Relaxed surfaces of Co3Ir5 (C2/c)

Miller indices refer to the conventional cell with roughly a = 10.1 Å, b = 9.3 Å, c = 5.1 Å, beta = 116.1°. A slab's termination, or an adsorbate's site, needn't be the most stable one. Unless it was free, the lattice is the bulk crystal's, which may come from another functional.

A (20-1) slab (18 Co and 30 Ir atoms, net moment 47.9 μB), relaxed in r2SCAN:
48
Lattice="7.0519 0 0 -0.9741 6.9843 0 0 0 25.0628" pbc="T T F"
Ir 5.816 1.617 7.226
Ir 1.255 2.488 7.224
Ir 3.795 3.355 7.216
Ir 6.321 4.234 7.223
Ir -0.24 6.79 7.23
Co 3.262 0.718 7.258
Co 1.755 5.108 7.287
Co 4.319 5.932 7.292
Ir 6.326 0.136 9.341
Ir 1.751 1.006 9.349
Ir 4.298 1.912 9.322
Co -0.237 2.816 9.32
Ir 2.267 3.664 9.325
Co 4.84 4.519 9.296
Co 0.255 5.375 9.318
Ir 2.791 6.26 9.299
Co 1.27 2.448 11.43
Ir 6.313 4.244 11.441
Ir 1.753 5.125 11.443
Co -0.213 6.851 11.448
Co 3.248 0.723 11.452
Ir 5.822 1.586 11.459
Ir 3.79 3.346 11.463
Ir 4.324 5.975 11.492
Co 6.291 0.133 13.615
Ir 1.754 1.009 13.571
Ir 4.325 1.859 13.62
Ir -0.236 2.741 13.622
Ir 2.288 3.638 13.6
Co 4.808 4.536 13.633
Ir 0.255 5.398 13.604
Co 2.83 6.262 13.611
Co 5.823 1.609 15.744
Ir 3.81 3.32 15.738
Co 6.315 4.168 15.743
Ir 1.78 5.072 15.74
Ir 4.327 5.979 15.713
Ir -0.248 6.848 15.722
Ir 3.287 0.724 15.764
Co 1.237 2.465 15.767
Ir 6.317 0.194 17.833
Co 1.759 1.052 17.771
Co 4.323 1.876 17.776
Ir -0.243 2.75 17.84
Ir 2.283 3.63 17.847
Ir 4.822 4.496 17.839
Ir 0.262 5.367 17.837
Co 2.815 6.267 17.805

A (010) slab (18 Co and 30 Ir atoms, net moment 45.9 μB), relaxed in r2SCAN with the first 16 atoms held:
48
Lattice="5.0286 0 0 -0.5903 9.0346 0 0 0 26.6913" pbc="T T F"
Co 0.572 1.127 11.826
Ir 4.203 3.412 11.789
Ir 2.749 5.622 11.789
Co 1.352 7.907 11.826
Co 1.647 3.39 12.549
Co 0.277 5.645 12.549
Ir 3.044 1.105 12.585
Ir 3.908 7.93 12.585
Co 1.257 0 14.101
Ir -0.142 2.22 14.117
Ir 3.476 4.517 14.127
Ir 2.066 6.815 14.117
Co 3.771 0 14.902
Ir 2.373 2.22 14.887
Ir 0.962 4.517 14.876
Ir 4.58 6.815 14.887
Ir 0.618 1.119 7.245
Ir 1.306 7.916 7.245
Co 4.145 3.398 7.337
Co 2.808 5.637 7.337
Co 3.128 1.118 7.917
Ir 1.656 3.41 7.902
Ir 0.268 5.625 7.902
Co 3.825 7.916 7.917
Ir 1.257 0 9.484
Ir 4.867 2.302 9.508
Co 3.476 4.517 9.487
Ir 2.086 6.732 9.508
Ir 3.771 0 10.264
Ir 2.353 2.301 10.263
Co 0.962 4.517 10.271
Ir -0.429 6.734 10.263
Ir 0.54 1.1 16.433
Ir 1.384 7.934 16.433
Co 4.167 3.375 16.456
Co 2.785 5.659 16.456
Co 3.101 1.122 17.163
Ir 1.699 3.414 17.201
Ir 0.225 5.62 17.201
Co 3.851 7.912 17.163
Co 3.476 4.517 18.706
Ir 1.257 0 18.808
Ir 4.874 2.324 18.773
Ir 2.079 6.711 18.773
Ir 3.771 0 19.363
Ir 2.411 2.245 19.396
Co 0.962 4.517 19.416
Ir 4.542 6.79 19.396

A (221) slab (30 Co and 50 Ir atoms, net moment 81.4 μB), relaxed in r2SCAN:
80
Lattice="6.8382 0 0 3.004 13.3358 0 0 0 24.3773" pbc="T T F"
Ir 5.682 0.389 7.3
Ir 0.868 2.094 7.307
Ir 2.948 3.727 7.269
Co 5.096 5.416 7.323
Co 7.153 7.104 7.322
Ir 2.39 8.759 7.275
Co 4.477 10.41 7.304
Ir 6.618 12.114 7.275
Ir 7.397 4.581 7.902
Ir 2.729 6.257 7.896
Ir 4.811 7.912 7.912
Ir 6.884 9.618 7.895
Ir 4.228 12.921 7.918
Co 3.286 1.304 7.974
Co 5.345 2.884 7.956
Co 9 11.276 7.999
Co 6.728 1.253 9.517
Co 1.916 2.876 9.488
Ir 4.053 4.576 9.461
Co 6.087 6.256 9.467
Ir 8.18 7.926 9.516
Ir 3.429 9.638 9.53
Ir 7.645 12.9 9.503
Ir 5.517 11.253 9.576
Ir 6.432 3.727 10.232
Co 3.761 7.093 10.25
Ir 2.196 0.439 10.267
Ir 4.346 2.092 10.253
Ir 1.661 5.428 10.255
Ir 5.79 8.753 10.286
Co 7.915 10.448 10.258
Co 3.153 12.097 10.255
Ir 5.675 0.42 11.789
Co 0.868 2.093 11.793
Ir 2.988 3.761 11.811
Ir 5.054 5.456 11.795
Ir 7.133 7.094 11.825
Ir 2.443 8.739 11.812
Co 4.492 10.426 11.818
Co 6.571 12.074 11.827
Ir 3.279 1.255 12.566
Co 5.399 2.923 12.585
Ir 7.431 4.596 12.589
Co 2.701 6.278 12.55
Co 4.779 7.926 12.56
Ir 6.829 9.613 12.565
Ir 8.977 11.257 12.552
Ir 4.218 12.896 12.583
Ir 6.674 1.289 14.146
Ir 1.922 2.924 14.124
Ir 4.072 4.577 14.11
Co 6.118 6.254 14.122
Co 8.195 7.904 14.119
Ir 3.482 9.599 14.092
Co 5.51 11.259 14.128
Ir 7.611 12.924 14.122
Ir 3.755 7.098 14.801
Ir 5.843 8.714 14.847
Ir 2.214 0.44 14.916
Co 4.352 2.14 14.89
Co 6.378 3.763 14.86
Ir 1.627 5.452 14.875
Ir 7.93 10.425 14.861
Co 3.185 12.096 14.91
Co 0.923 2.132 16.421
Co 2.982 3.712 16.403
Co 7.11 7.076 16.378
Ir 5.709 0.435 16.475
Ir 5.044 5.43 16.459
Ir 2.387 8.734 16.482
Ir 4.461 10.44 16.466
Ir 6.543 12.094 16.481
Ir 3.319 1.289 17.109
Ir 5.399 2.922 17.07
Ir 7.424 4.627 17.077
Ir 2.654 6.237 17.103
Co 4.794 7.942 17.074
Ir 6.881 9.593 17.103
Co 8.957 11.248 17.055
Co 4.176 12.935 17.055

A (110) slab (12 Co and 20 Ir atoms, net moment 31.1 μB), relaxed in r2SCAN with the first 12 atoms held:
32
Lattice="5.0286 0 0 2.2191 6.4681 0 0 0 26.9567" pbc="T T F"
Ir 4.203 4.325 11.203
Co 1.647 3.765 11.717
Ir 4.887 1.826 11.975
Ir 2.373 1.275 12.512
Ir 2.749 5.868 12.784
Co 5.305 5.34 13.331
Ir 3.476 3.423 13.626
Ir 5.991 2.887 14.15
Co 4.162 0.97 14.445
Ir 1.689 0.442 14.991
Ir 2.066 5.035 15.263
Ir 4.58 4.484 15.801
Ir 1.278 3.334 7.365
Ir 3.795 2.97 7.742
Co 1.885 1.045 8.137
Ir 4.437 0.582 8.539
Ir 4.913 5.139 8.745
Ir 2.382 4.65 9.271
Co 5.622 2.671 9.664
Ir 3.073 2.122 10.107
Co 1.237 0.247 10.382
Co 6.001 6.155 10.93
Co 2.81 2.546 16.059
Ir 5.305 2.016 16.576
Co 3.485 0.177 16.823
Co 3.17 6.07 17.359
Ir 6.376 4.102 17.76
Co 3.837 3.564 18.171
Ir 2.128 1.701 18.433
Ir 4.585 1.163 18.915
Ir 5.031 5.745 19.139
Co 2.589 5.326 19.554
